Relaxed surfaces of C32Rb2Cs4Te9 (Pmm2)

Miller indices refer to the conventional cell with roughly a = 11.7 Å, b = 17.0 Å, c = 4.9 Å. A slab's termination, or an adsorbate's site, needn't be the most stable one. Unless it was free, the lattice is the bulk crystal's, which may come from another functional.

A (041) slab (128 C, 16 Cs, 8 Rb and 36 Te atoms), relaxed in r2SCAN+rVV10 with the first 71 atoms held:
188
Lattice="11.706 0 0 0 26.0059 0 0 0 28.8457" pbc="T T F"
C 0 3.348 12.342
C 0 9.846 12.342
C 0 16.349 12.341
C 0 22.853 12.341
Rb 3.334 10.862 12.403
Rb 8.372 10.862 12.403
C 0 1.954 12.608
C 0 8.453 12.61
C 0 14.956 12.611
C 0 21.461 12.609
Te 3.62 14.46 12.842
Te 8.086 14.46 12.842
Te 5.853 23.224 12.958
C 0 5.67 13.145
Te 5.853 6.004 13.077
C 0 12.173 13.148
C 0 18.675 13.145
C 0 25.175 13.143
C 0 4.279 13.416
C 0 10.779 13.417
C 0 17.28 13.414
C 0 23.783 13.413
Cs 3.42 18.218 13.451
Cs 8.286 18.218 13.451
Te 5.853 13.218 13.899
C 0 21 13.95
C 0 1.494 13.951
C 0 7.993 13.952
C 0 14.494 13.951
Te 3.631 21.977 14.04
Te 8.075 21.977 14.04
C 0 0.101 14.218
C 0 6.6 14.218
C 0 13.103 14.219
C 0 19.607 14.219
Cs 3.42 25.739 14.626
Cs 8.286 25.739 14.626
C 0 3.815 14.756
C 0 10.317 14.758
C 0 16.82 14.756
C 0 23.321 14.753
C 0 2.423 15.024
C 0 8.923 15.024
C 0 15.425 15.021
C 0 21.929 15.021
Te 3.62 3.515 15.215
Te 8.086 3.515 15.215
C 0 6.136 15.56
Rb 3.334 7.152 15.621
Rb 8.372 7.152 15.621
C 0 12.639 15.559
C 0 19.143 15.559
C 0 25.644 15.561
C 0 4.743 15.828
C 0 11.246 15.829
C 0 17.751 15.827
C 0 24.25 15.826
Te 3.62 10.75 16.06
Te 8.086 10.75 16.06
Te 5.853 19.515 16.176
Te 5.853 2.294 16.295
C 0 1.96 16.363
C 0 8.463 16.366
C 0 14.965 16.363
C 0 21.465 16.362
C 0 0.569 16.634
C 0 7.069 16.635
C 0 13.57 16.632
C 0 20.073 16.631
Cs 3.42 14.509 16.669
Cs 8.286 14.509 16.669
Cs 2.742 7.788 7.988
Cs 8.964 7.788 7.988
C 0 4.668 8.423
C 0 11.157 8.477
C 0 17.662 8.468
C 0 24.17 8.455
C 0 3.454 8.685
C 0 9.929 8.66
C 0 16.437 8.668
C 0 22.947 8.667
Te 3.644 11.238 8.849
Te 8.062 11.238 8.849
Rb 2.883 14.767 8.785
Rb 8.823 14.767 8.785
C 0 0.616 9.075
C 0 7.106 9.065
C 0 13.619 9.06
C 0 20.119 9.071
C 0 12.26 9.35
C 0 18.76 9.349
C 0 25.263 9.341
C 0 5.747 9.354
Te 5.853 0.52 9.686
Te 5.853 9.926 9.735
Te 3.674 18.125 9.683
Te 8.032 18.125 9.683
C 0 2.855 9.947
C 0 9.355 9.944
C 0 22.367 9.943
C 0 15.863 9.95
Cs 3.27 21.893 10.027
Cs 8.437 21.893 10.027
C 0 1.47 10.185
C 0 7.962 10.186
C 0 14.466 10.187
C 0 20.973 10.184
C 0 5.221 10.721
C 0 11.72 10.72
Te 5.853 16.812 10.668
C 0 18.224 10.718
C 0 24.73 10.714
Te 3.62 25.576 10.894
Te 8.086 25.576 10.894
C 0 3.825 10.996
C 0 10.322 10.993
C 0 16.828 10.996
C 0 23.333 10.995
Cs 3.331 3.362 11.341
Cs 8.375 3.362 11.341
C 0 1.023 11.538
C 0 7.521 11.541
C 0 14.024 11.542
C 0 20.529 11.541
C 0 6.134 11.803
C 0 12.636 11.802
C 0 19.139 11.799
C 0 25.641 11.798
Te 3.632 7.154 11.898
Te 8.074 7.154 11.898
C 0 4.281 17.175
Te 5.853 9.562 17.177
C 0 10.782 17.173
C 0 17.288 17.172
C 0 23.788 17.173
Te 3.688 18.3 17.33
Te 8.018 18.3 17.33
C 0 2.891 17.434
C 0 9.396 17.437
C 0 15.899 17.431
C 0 22.398 17.431
C 0 0.092 17.98
C 0 6.595 17.982
C 0 13.095 17.977
C 0 19.595 17.977
Cs 3.298 22.009 18.208
Cs 8.408 22.009 18.208
C 0 5.197 18.257
C 0 11.698 18.252
C 0 18.2 18.255
C 0 24.701 18.256
Te 3.616 25.901 18.346
Te 8.09 25.901 18.346
C 0 2.446 18.791
C 0 8.953 18.792
C 0 15.447 18.782
C 0 21.949 18.787
C 0 1.053 19.034
Rb 3.097 3.485 19.001
Rb 8.609 3.485 19.001
C 0 7.561 19.034
C 0 14.064 19.025
C 0 20.557 19.032
Te 3.61 7.143 19.195
Te 8.096 7.143 19.195
C 0 4.665 19.631
C 0 11.165 19.622
Te 5.853 16.078 19.562
C 0 17.673 19.631
C 0 24.173 19.629
Te 5.853 25.037 19.594
C 0 3.303 19.904
C 0 9.807 19.908
C 0 16.315 19.874
C 0 22.813 19.888
Cs 3.201 10.834 20.125
Cs 8.505 10.834 20.125
C 0 0.466 20.298
Te 5.853 6.119 20.29
C 0 6.964 20.293
C 0 13.468 20.288
C 0 19.975 20.301
Te 3.648 14.797 20.409
Te 8.058 14.797 20.409
C 0 5.751 20.535
C 0 12.254 20.541
C 0 18.757 20.522
C 0 25.256 20.526

A (150) slab (128 C, 16 Cs, 8 Rb and 36 Te atoms), relaxed in r2SCAN+rVV10 with the first 65 atoms held:
188
Lattice="4.9111 0 0 0 60.9605 0 0 0 29.3368" pbc="T T F"
Te 2.902 1.104 12.616
C 1.131 33.917 12.553
C 3.586 33.916 12.555
C 2.358 21.685 12.691
C 4.812 21.685 12.692
Te 2.885 42.234 12.915
Cs 0.445 12.954 13.037
C 2.354 58.182 12.963
C 4.81 58.182 12.962
C 1.129 45.949 13.102
C 3.585 45.95 13.101
Te 1.251 3.238 13.237
C 1.129 21.487 13.371
C 3.585 21.486 13.373
Cs 0.445 54.482 13.437
C 2.354 9.254 13.51
C 4.81 9.254 13.511
Te 2.885 25.202 13.559
C 2.358 45.751 13.782
C 4.812 45.752 13.781
Te 2.902 5.371 13.858
C 1.131 33.519 13.92
C 3.586 33.52 13.918
C 1.128 9.056 14.192
C 3.582 9.056 14.192
Te 4.515 27.351 14.168
Rb 0.403 36.919 14.169
C 2.356 57.785 14.326
C 4.81 57.785 14.327
Cs 0.445 17.626 14.397
C 2.359 33.321 14.602
C 4.813 33.321 14.602
C 1.129 21.09 14.736
C 3.583 21.09 14.735
Te 2.885 29.491 14.808
Te 2.885 49.185 14.938
C 1.129 57.586 15.01
C 3.583 57.586 15.011
C 2.359 45.355 15.144
C 4.813 45.355 15.144
Cs 0.445 0.089 15.349
C 2.356 20.89 15.42
C 4.81 20.891 15.418
C 1.128 8.659 15.554
C 3.582 8.659 15.554
Rb 0.403 41.757 15.577
Te 4.515 51.325 15.578
C 1.131 45.156 15.826
C 3.586 45.156 15.828
Te 2.902 12.344 15.888
C 2.358 32.924 15.963
C 4.812 32.924 15.965
C 2.354 8.461 16.236
C 4.81 8.461 16.234
Te 2.885 53.473 16.187
Cs 0.445 24.193 16.309
C 1.129 57.189 16.374
C 3.585 57.189 16.373
Te 1.251 14.477 16.509
C 1.129 32.726 16.644
C 3.585 32.726 16.645
Cs 0.445 4.761 16.709
C 2.354 20.494 16.783
C 4.81 20.493 16.784
Te 2.885 36.442 16.831
Te 3.591 23.241 6.841
Te 2.354 46.946 7.132
Te 3.585 10.631 7.622
C 1.73 34.839 8.461
C 3.002 34.966 8.485
C 2.417 22.785 8.582
C 4.765 22.792 8.584
C 1.135 60.476 8.607
C 3.58 60.547 8.653
Cs 0.164 37.577 8.825
C 1.181 46.709 8.915
C 3.529 46.704 8.914
Te 0.385 28.803 9.072
C 2.358 60.025 9.132
C 4.81 60.025 9.121
Rb 0.385 19.515 9.157
C 1.137 22.647 9.159
C 3.589 22.598 9.335
C 4.756 10.245 9.371
C 2.409 10.251 9.372
Cs 0.355 2.17 9.495
C 4.81 46.635 9.501
C 2.356 46.608 9.681
C 1.178 34.582 9.773
C 3.55 34.591 9.776
Te 0.431 52.866 9.932
C 1.127 10.138 9.951
C 3.582 10.093 10.129
Te 2.81 14.043 10.238
Cs 0.446 43.317 10.261
C 2.356 59.216 10.329
C 4.81 59.227 10.33
C 4.817 34.441 10.394
Te 2.808 28.369 10.494
C 1.135 22.267 10.604
C 2.364 34.417 10.557
C 3.588 22.245 10.685
Te 4.519 16.08 10.768
Rb 0.346 25.449 10.778
C 4.81 46.404 10.979
C 1.128 58.904 10.959
C 3.583 58.911 10.966
C 2.357 46.393 11.062
Cs 0.517 6.619 11.324
C 2.349 22.07 11.325
C 4.827 22.07 11.325
Te 2.882 52.419 11.312
C 1.127 9.823 11.412
C 3.581 9.793 11.491
Te 2.908 18.253 11.464
Te 2.763 37.965 11.624
C 1.117 46.265 11.713
C 3.596 46.266 11.714
C 4.814 34.103 11.832
C 2.36 34.085 11.897
Cs 0.401 49.538 11.979
C 2.341 9.633 12.138
C 4.822 9.644 12.14
Te 4.47 40.069 12.181
Rb 0.357 30.691 12.303
C 1.127 58.393 12.285
C 3.582 58.395 12.287
Te 2.952 16.582 17.082
C 2.359 57.052 17.069
C 4.811 57.056 17.069
C 1.133 44.735 17.189
C 3.588 44.731 17.185
C 1.127 20.33 17.44
Rb 0.363 48.025 17.383
C 3.581 20.331 17.512
C 2.367 7.986 17.578
C 4.795 7.98 17.578
Te 4.451 38.609 17.588
Cs 0.403 29.176 17.732
C 2.362 44.508 17.86
C 4.816 44.492 17.858
C 1.117 32.432 18.037
C 3.596 32.429 18.035
C 1.126 7.75 18.201
C 3.581 7.71 18.276
Cs 0.519 11.083 18.341
Te 2.787 40.687 18.297
Te 2.883 26.282 18.45
C 2.359 56.917 18.483
C 4.812 56.923 18.485
Te 2.817 60.862 18.533
C 2.357 32.314 18.69
C 1.125 20.059 18.796
C 4.81 32.307 18.774
Rb 0.425 53.621 18.82
C 3.579 20.059 18.96
Te 0.353 1.277 19.065
C 4.819 43.932 19.193
C 2.363 43.956 19.19
C 1.131 56.941 19.193
C 3.586 56.943 19.2
C 1.126 7.216 19.492
Cs 0.46 35.404 19.508
C 2.312 19.937 19.589
C 4.845 19.974 19.594
C 3.58 7.135 19.656
Cs 0.563 16.844 19.817
Te 0.432 25.849 19.827
C 1.142 43.637 19.814
C 3.584 43.592 19.81
C 2.356 32.135 20.075
C 2.3 6.906 20.199
C 4.862 6.903 20.197
Te 2.779 48.911 20.217
C 4.81 32.113 20.256
Te 0.321 50.226 20.326
C 1.132 57.196 20.615
C 3.587 57.195 20.627
C 1.18 32.057 20.843
C 3.529 32.063 20.845
C 0.485 19.802 20.92
C 1.752 19.755 20.907
Cs 0.088 41.341 21.275
C 4.822 57.442 21.288
C 2.352 57.455 21.285
Te 1.125 6.175 21.84
Rb 3.643 59.934 22.086
Te 2.354 31.879 22.633

A (101) slab (96 C, 12 Cs, 6 Rb and 27 Te atoms), relaxed in r2SCAN+rVV10 with the first 63 atoms held:
141
Lattice="12.6945 0 0 0 17.0411 0 0 0 31.7059" pbc="T T F"
C 8.933 1.422 13.096
C 8.933 2.841 13.096
C 8.934 5.68 13.094
C 8.934 7.103 13.094
C 8.934 9.939 13.094
C 8.934 11.361 13.094
C 8.933 14.2 13.096
C 8.933 15.619 13.096
C 8.457 0.712 14.23
C 8.458 3.548 14.228
C 8.458 4.969 14.228
C 8.458 7.811 14.227
C 8.458 9.23 14.227
C 8.458 12.072 14.228
C 8.458 13.493 14.228
C 8.457 16.329 14.23
Te 4.441 2.69 14.447
Te 4.441 14.351 14.447
Te 4.424 8.521 14.458
Rb 11.813 0 14.849
Cs 11.876 5.613 14.92
Cs 11.876 11.429 14.92
Te 1.751 2.674 15.086
Te 1.751 14.367 15.086
C 7.982 1.422 15.362
C 7.982 2.84 15.362
C 7.983 5.682 15.36
C 7.984 7.101 15.358
C 7.984 9.94 15.358
C 7.983 11.359 15.36
C 7.982 14.201 15.362
C 7.982 15.619 15.362
C 7.507 0.71 16.494
C 7.508 3.55 16.493
C 7.508 4.968 16.491
C 7.509 7.812 16.49
C 7.509 9.229 16.49
C 7.508 12.073 16.491
C 7.508 13.491 16.493
C 7.507 16.331 16.494
Te 1.113 8.521 16.605
Rb 3.764 0 16.798
Cs 3.669 5.613 16.803
Cs 3.669 11.429 16.803
Te 11.116 2.69 17.247
Te 11.116 14.351 17.247
Te 11.12 8.521 17.268
C 7.033 1.422 17.625
C 7.033 2.841 17.624
C 7.034 5.68 17.623
C 7.034 7.103 17.623
C 7.034 9.939 17.623
C 7.034 11.361 17.623
C 7.033 14.2 17.624
C 7.033 15.619 17.625
C 6.557 0.712 18.759
C 6.558 3.548 18.757
C 6.558 4.969 18.757
C 6.558 7.811 18.756
C 6.558 9.23 18.756
C 6.558 12.072 18.757
C 6.558 13.493 18.757
C 6.557 16.329 18.759
Te 2.641 1.448 7.975
Te 2.641 15.593 7.975
C 10.24 0.623 9.743
C 10.24 16.418 9.743
C 10.312 3.642 9.775
C 10.329 4.892 9.758
C 10.332 7.895 9.765
C 10.332 9.146 9.765
C 10.329 12.149 9.758
C 10.312 13.399 9.775
Te 6.343 2.7 9.975
Te 6.343 14.341 9.975
Cs 0.878 5.491 10.189
Cs 0.878 11.55 10.189
Te 3.687 2.321 10.348
Te 3.687 14.72 10.348
Rb 0.592 0 10.604
C 9.842 1.435 10.808
C 9.865 2.828 10.818
C 9.879 5.694 10.819
C 9.88 7.089 10.817
C 9.88 9.952 10.817
C 9.879 11.347 10.819
C 9.865 14.213 10.818
C 9.842 15.606 10.808
C 9.39 0.709 11.952
C 9.402 3.552 11.958
C 9.407 4.969 11.956
C 9.406 7.812 11.954
C 9.406 9.229 11.954
C 9.407 12.073 11.956
C 9.402 13.489 11.958
C 9.39 16.332 11.952
Te 3.007 8.521 12.098
Rb 5.803 0 12.287
Cs 5.611 5.578 12.251
Cs 5.611 11.463 12.251
Te 0.313 8.521 12.562
Te 0.238 2.787 12.782
Te 0.238 14.254 12.782
Te 2.587 2.679 19.022
Te 2.535 8.521 18.971
Te 2.587 14.363 19.022
Rb 9.832 0 19.165
Cs 9.935 5.636 19.489
Cs 9.935 11.405 19.489
Te 12.597 2.647 19.566
Te 12.597 14.394 19.566
C 6.088 1.421 19.9
C 6.093 2.838 19.9
C 6.106 5.681 19.905
C 6.107 7.1 19.902
C 6.107 9.942 19.902
C 6.106 11.36 19.905
C 6.093 14.203 19.9
C 6.088 15.62 19.9
C 5.618 0.699 21.037
C 5.638 3.556 21.046
C 5.661 7.824 21.049
C 5.661 9.217 21.049
C 5.638 13.485 21.046
C 5.618 16.342 21.037
C 5.663 4.952 21.053
Te 12.017 8.521 21.106
C 5.663 12.089 21.053
Rb 2.376 0 21.408
Cs 2.013 5.587 21.478
Cs 2.013 11.455 21.478
Te 9.375 8.521 21.79
C 5.15 1.493 22.1
C 5.183 2.751 22.098
C 5.259 5.758 22.127
C 5.261 7.005 22.106
C 5.261 10.036 22.106
C 5.259 11.283 22.127
C 5.183 14.29 22.098
C 5.15 15.548 22.1
Te 0.759 8.521 23.415

A (001) slab (96 C, 12 Cs, 6 Rb and 27 Te atoms), relaxed in r2SCAN+rVV10 with the first 70 atoms held:
141
Lattice="11.706 0 0 0 17.0411 0 0 0 32.8877" pbc="T T F"
C 0 0.712 13.104
C 0 3.548 13.103
C 0 4.969 13.102
C 0 7.811 13.101
C 0 9.23 13.101
C 0 12.072 13.102
C 0 13.493 13.103
C 0 16.329 13.104
Te 5.853 8.521 13.225
C 0 1.422 14.332
C 0 2.84 14.332
C 0 5.682 14.329
C 0 7.101 14.328
C 0 9.94 14.328
C 0 11.359 14.329
C 0 14.201 14.332
C 0 15.619 14.332
Te 3.62 2.69 14.858
Te 8.086 2.69 14.858
Te 3.631 8.521 14.875
Te 8.075 8.521 14.875
Te 3.62 14.351 14.858
Te 8.086 14.351 14.858
C 0 0.71 15.559
C 0 3.55 15.559
C 0 4.968 15.557
C 0 7.812 15.555
C 0 9.229 15.555
C 0 12.073 15.557
C 0 13.491 15.559
C 0 16.331 15.559
Te 5.853 2.674 16.489
Te 5.853 14.367 16.489
C 0 1.422 16.786
C 0 2.841 16.785
C 0 5.68 16.784
C 0 7.103 16.784
C 0 9.939 16.784
C 0 11.361 16.784
C 0 14.2 16.785
C 0 15.619 16.786
Rb 3.334 0 17.288
Rb 8.372 0 17.288
Cs 3.42 5.613 17.329
Cs 8.286 5.613 17.329
Cs 3.42 11.429 17.329
Cs 8.286 11.429 17.329
C 0 0.712 18.016
C 0 3.548 18.014
C 0 4.969 18.013
C 0 7.811 18.012
C 0 9.23 18.012
C 0 12.072 18.013
C 0 13.493 18.014
C 0 16.329 18.016
Te 5.853 8.521 18.136
C 0 1.422 19.244
C 0 2.84 19.243
C 0 5.682 19.24
C 0 7.101 19.239
C 0 9.94 19.239
C 0 11.359 19.24
C 0 14.201 19.243
C 0 15.619 19.244
Te 3.62 2.69 19.769
Te 8.086 2.69 19.769
Te 3.631 8.521 19.787
Te 8.075 8.521 19.787
Te 3.62 14.351 19.769
Te 8.086 14.351 19.769
C 0 0.615 8.292
C 0 3.648 8.299
C 0 4.878 8.28
C 0 7.905 8.286
C 0 9.136 8.286
C 0 12.163 8.28
C 0 13.393 8.299
C 0 16.426 8.292
C 0 1.435 9.412
C 0 2.822 9.414
C 0 5.693 9.406
C 0 7.083 9.408
C 0 9.958 9.408
C 0 11.348 9.406
C 0 14.219 9.414
C 0 15.607 9.412
Te 3.66 2.552 9.977
Te 8.046 2.552 9.977
Te 3.66 14.489 9.977
Te 8.046 14.489 9.977
C 0 0.708 10.644
C 0 3.55 10.644
C 0 4.966 10.639
C 0 7.812 10.639
C 0 9.229 10.639
C 0 12.075 10.639
C 0 13.491 10.644
C 0 16.333 10.644
Te 5.853 2.527 11.554
Te 5.853 14.514 11.554
C 0 1.423 11.874
C 0 2.838 11.874
C 0 5.681 11.871
C 0 7.099 11.872
C 0 9.942 11.872
C 0 11.36 11.871
C 0 14.203 11.874
C 0 15.618 11.874
Cs 3.374 5.536 12.34
Cs 8.332 5.536 12.34
Cs 3.374 11.505 12.34
Cs 8.332 11.505 12.34
Rb 3.176 0 12.448
Rb 8.53 0 12.448
C 0 0.701 20.473
C 0 3.553 20.476
C 0 4.952 20.47
C 0 7.823 20.471
C 0 9.218 20.471
C 0 12.089 20.47
C 0 13.488 20.476
C 0 16.34 20.473
Te 5.853 2.605 21.349
Te 5.853 14.436 21.349
C 0 2.758 21.638
C 0 5.749 21.635
C 0 7.009 21.612
C 0 10.033 21.612
C 0 11.292 21.635
C 0 14.283 21.638
C 0 1.483 21.657
C 0 15.558 21.657
Rb 2.842 0 22.017
Rb 8.864 0 22.017
Cs 3.218 5.561 22.287
Cs 8.488 5.561 22.287
Cs 3.218 11.48 22.287
Cs 8.488 11.48 22.287
Te 5.853 8.521 22.897
Te 3.678 8.521 24.532
Te 8.028 8.521 24.532

A (230) slab (96 C, 12 Cs, 6 Rb and 27 Te atoms), relaxed in r2SCAN+rVV10 with the first 51 atoms held:
141
Lattice="4.9111 0 0 0 48.9375 0 0 0 28.6109" pbc="T T F"
C 2.356 4.443 12.268
C 4.81 4.444 12.267
C 2.356 20.758 12.266
C 4.81 20.757 12.267
Te 2.885 9.125 12.642
C 1.129 20.262 12.778
C 3.583 20.261 12.778
Te 2.902 25.341 12.758
C 1.131 36.574 12.778
C 3.586 36.575 12.777
Te 2.885 41.54 12.858
C 2.354 3.455 13.287
C 4.81 3.454 13.288
C 2.359 36.079 13.288
C 4.813 36.079 13.288
C 1.128 2.96 13.796
C 3.582 2.96 13.797
C 1.129 19.272 13.797
C 3.585 19.273 13.796
Cs 0.445 30.706 13.913
Rb 0.403 14.409 14.022
Cs 0.445 46.924 14.011
Te 4.515 10.738 14.186
C 2.358 18.779 14.306
C 4.812 18.779 14.305
Te 1.251 26.935 14.305
C 2.358 35.091 14.305
C 4.812 35.091 14.306
Te 4.515 43.132 14.425
Cs 0.445 6.946 14.6
Rb 0.403 39.462 14.589
Cs 0.445 23.164 14.698
C 1.128 1.972 14.815
C 3.582 1.973 14.814
C 1.129 34.598 14.814
C 3.585 34.597 14.815
C 2.354 1.478 15.324
C 4.81 1.479 15.323
C 2.359 17.791 15.323
C 4.813 17.791 15.323
Te 2.885 12.33 15.753
C 1.131 17.296 15.833
C 3.586 17.295 15.834
C 1.129 33.609 15.833
C 3.583 33.609 15.833
Te 2.902 28.53 15.853
Te 2.885 44.746 15.969
C 2.356 0.489 16.343
C 4.81 0.488 16.344
C 2.356 33.112 16.345
C 4.81 33.113 16.344
Te 2.762 29.77 8.504
C 2.359 41.289 8.526
C 4.815 41.262 8.46
Te 3.09 46.041 8.527
Te 2.526 13.449 8.607
C 1.13 40.702 8.841
C 3.59 40.708 8.844
C 1.138 8.212 9.054
C 3.578 8.235 9.085
C 2.358 7.62 9.412
C 4.815 7.641 9.409
C 4.798 24.01 9.544
C 2.357 24.099 9.613
C 1.133 39.56 9.742
C 3.588 39.561 9.739
Rb 0.038 10.83 9.835
Cs 0.58 26.893 9.838
Cs 0.452 2.106 9.879
C 1.123 23.478 9.933
C 3.574 23.458 9.939
Cs 0.414 18.288 10.004
Te 4.557 31.096 10.014
Rb 0.469 34.724 10.095
Te 1.334 47.39 10.066
Te 4.345 14.64 10.21
C 2.361 39.04 10.214
C 4.815 39.038 10.21
C 2.358 6.467 10.281
C 4.812 6.481 10.284
Cs 0.522 43.589 10.387
C 1.128 5.948 10.753
C 3.586 5.946 10.753
C 1.125 22.319 10.808
C 3.577 22.308 10.809
C 2.36 38.029 11.217
C 4.814 38.031 11.219
C 2.351 21.783 11.28
C 4.809 21.779 11.271
Te 2.954 32.7 11.673
C 1.132 37.546 11.736
C 3.587 37.543 11.735
Te 2.902 0.013 11.778
C 1.128 4.936 11.756
C 3.584 4.933 11.752
Te 2.849 16.23 11.948
Te 2.849 37.64 16.663
Te 2.902 4.92 16.833
C 1.128 -0.003 16.855
C 3.584 0 16.859
C 1.132 16.324 16.875
C 3.587 16.328 16.876
Te 2.954 21.171 16.938
C 2.351 32.088 17.331
C 4.809 32.091 17.34
C 2.36 15.841 17.394
C 4.814 15.839 17.392
C 1.125 31.551 17.803
C 3.577 31.562 17.802
C 1.128 47.922 17.858
C 3.586 47.924 17.858
Cs 0.522 10.281 18.224
C 2.358 47.403 18.33
C 4.812 47.389 18.327
C 2.361 14.831 18.397
C 4.815 14.832 18.401
Te 4.345 39.23 18.401
Te 1.334 6.481 18.545
Rb 0.469 19.146 18.516
Te 4.557 22.774 18.597
Cs 0.414 35.582 18.607
Cs 0.452 2.827 18.732
C 1.123 30.392 18.678
C 3.574 30.412 18.672
Cs 0.58 26.978 18.773
Rb 0.038 43.04 18.776
C 1.133 14.31 18.869
C 3.588 14.309 18.872
C 2.357 29.772 18.998
C 4.798 29.86 19.067
C 4.815 46.229 19.202
C 2.358 46.25 19.199
C 3.578 45.635 19.526
C 1.138 45.658 19.556
C 1.13 13.168 19.77
C 3.59 13.162 19.767
Te 2.526 40.421 20.004
Te 3.09 7.83 20.084
C 2.359 12.581 20.085
Te 2.762 24.1 20.107
C 4.815 12.608 20.151
